Relaxed structures: Au(001) on W2C(101) (ζ-Fe2N structure)

The metal film is strained to fit the substrate, and the learned potential PET-MAD placed it. DFT then relaxed the substrate's upper half and the film's two nearest planes, with the rest of the film rigid.

The strained film alone (40 Au atoms), relaxed in r2SCAN+rVV10:
40
Lattice="0 6.0644 0 -14.0252 0 0 0 0 28.456" pbc="T T F"
Au -3.461 0.747 16.331
Au -3.46 3.777 16.332
Au -5.953 2.267 16.697
Au -0.986 2.263 16.695
Au -5.958 5.298 16.699
Au -0.96 5.311 16.682
Au -11.912 2.266 16.772
Au -9.039 2.274 16.772
Au -11.909 5.299 16.771
Au -9.024 5.319 16.781
Au -13.343 0.747 18.657
Au -10.477 0.748 18.748
Au -7.614 0.749 18.661
Au -13.342 3.78 18.657
Au -7.612 3.777 18.664
Au -4.846 0.747 18.793
Au -2.085 0.752 18.8
Au -10.477 3.782 18.75
Au -4.843 3.779 18.794
Au -2.081 3.786 18.79
Au -11.88 2.262 20.759
Au -9.075 2.262 20.759
Au -6.27 2.262 20.759
Au -3.465 2.262 20.759
Au -0.66 2.262 20.759
Au -11.88 5.294 20.759
Au -9.075 5.294 20.759
Au -6.27 5.294 20.759
Au -3.465 5.294 20.759
Au -0.66 5.294 20.759
Au -13.282 0.746 22.809
Au -10.477 0.746 22.809
Au -7.672 0.746 22.809
Au -4.867 0.746 22.809
Au -2.062 0.746 22.809
Au -13.282 3.778 22.809
Au -10.477 3.778 22.809
Au -7.672 3.778 22.809
Au -4.867 3.778 22.809
Au -2.062 3.778 22.809

The substrate's slab alone (24 C and 48 W atoms), relaxed in r2SCAN+rVV10:
72
Lattice="0 6.0644 0 -14.0252 0 0 0 0 28.456" pbc="T T F"
C -11.891 3.778 5.5
C -4.879 3.778 5.5
C -8.389 2.243 5.685
C -1.377 2.243 5.685
W -13.385 2.267 5.741
W -6.372 2.267 5.741
C -8.369 5.298 5.712
C -1.356 5.298 5.712
W -13.352 5.299 5.763
W -6.339 5.299 5.763
W -10.374 2.391 6.168
W -3.362 2.391 6.168
W -10.357 5.159 6.175
W -3.344 5.159 6.175
W -8.21 0.743 7.227
W -1.197 0.743 7.227
W -8.213 3.766 7.194
W -1.201 3.766 7.194
C -10.305 0.749 7.456
C -3.292 0.749 7.456
W -12.389 0.762 7.699
W -5.376 0.762 7.699
W -12.371 3.75 7.8
W -5.358 3.75 7.8
W -10.127 2.262 8.934
W -3.115 2.262 8.934
W -10.125 5.309 8.939
W -3.112 5.309 8.939
C -8.67 3.768 9.223
C -1.658 3.768 9.223
C -12.187 5.33 9.216
C -5.175 5.33 9.216
W -7.198 2.287 9.523
W -0.185 2.287 9.523
W -7.24 5.319 9.477
W -0.227 5.319 9.477
W -11.998 0.725 10.721
W -4.985 0.725 10.721
W -12.057 3.762 10.669
W -5.045 3.762 10.669
C -7.085 0.752 10.94
C -0.072 0.752 10.94
C -10.606 2.277 11.042
C -3.594 2.277 11.042
W -9.167 0.751 11.243
W -2.155 0.751 11.243
W -9.177 3.802 11.261
W -2.165 3.802 11.261
W -14.02 2.272 12.439
W -7.007 2.272 12.439
W -13.95 5.372 12.475
W -6.937 5.372 12.475
C -12.547 3.796 12.693
C -5.534 3.796 12.693
C -9.011 5.338 12.74
C -1.998 5.338 12.74
W -11.081 5.345 12.958
W -4.069 5.345 12.958
W -11.049 2.352 13.104
W -4.036 2.352 13.104
W -8.779 3.611 13.938
W -1.766 3.611 13.938
W -8.951 0.864 14.107
W -1.939 0.864 14.107
W -12.965 0.707 14.482
C -10.934 0.705 14.535
W -5.953 0.707 14.482
C -3.921 0.705 14.535
W -13.195 3.788 14.582
W -6.182 3.788 14.582
C -7.448 2.168 14.834
C -0.436 2.168 14.834

The strained film alone (40 Au atoms), relaxed in r2SCAN+rVV10:
40
Lattice="0 6.0644 0 -14.0252 0 0 0 0 28.456" pbc="T T F"
Au -11.405 0.376 16.903
Au -8.6 0.376 16.903
Au -5.795 0.376 16.903
Au -2.99 0.376 16.903
Au -0.185 0.376 16.903
Au -11.405 3.408 16.903
Au -8.6 3.408 16.903
Au -5.795 3.408 16.903
Au -2.99 3.408 16.903
Au -0.185 3.408 16.903
Au -12.806 1.894 18.9
Au -10.001 1.894 18.9
Au -7.196 1.894 18.9
Au -4.391 1.894 18.9
Au -1.586 1.894 18.9
Au -12.806 4.927 18.9
Au -10.001 4.927 18.9
Au -7.196 4.927 18.9
Au -4.391 4.927 18.9
Au -1.586 4.927 18.9
Au -11.399 0.384 20.918
Au -8.594 0.384 20.918
Au -5.789 0.384 20.918
Au -2.984 0.384 20.918
Au -0.179 0.384 20.918
Au -11.399 3.416 20.918
Au -8.594 3.416 20.918
Au -5.789 3.416 20.918
Au -2.984 3.416 20.918
Au -0.179 3.416 20.918
Au -12.802 1.9 22.968
Au -9.997 1.9 22.968
Au -7.191 1.9 22.968
Au -4.386 1.9 22.968
Au -1.581 1.9 22.968
Au -12.802 4.932 22.968
Au -9.997 4.932 22.968
Au -7.191 4.932 22.968
Au -4.386 4.932 22.968
Au -1.581 4.932 22.968
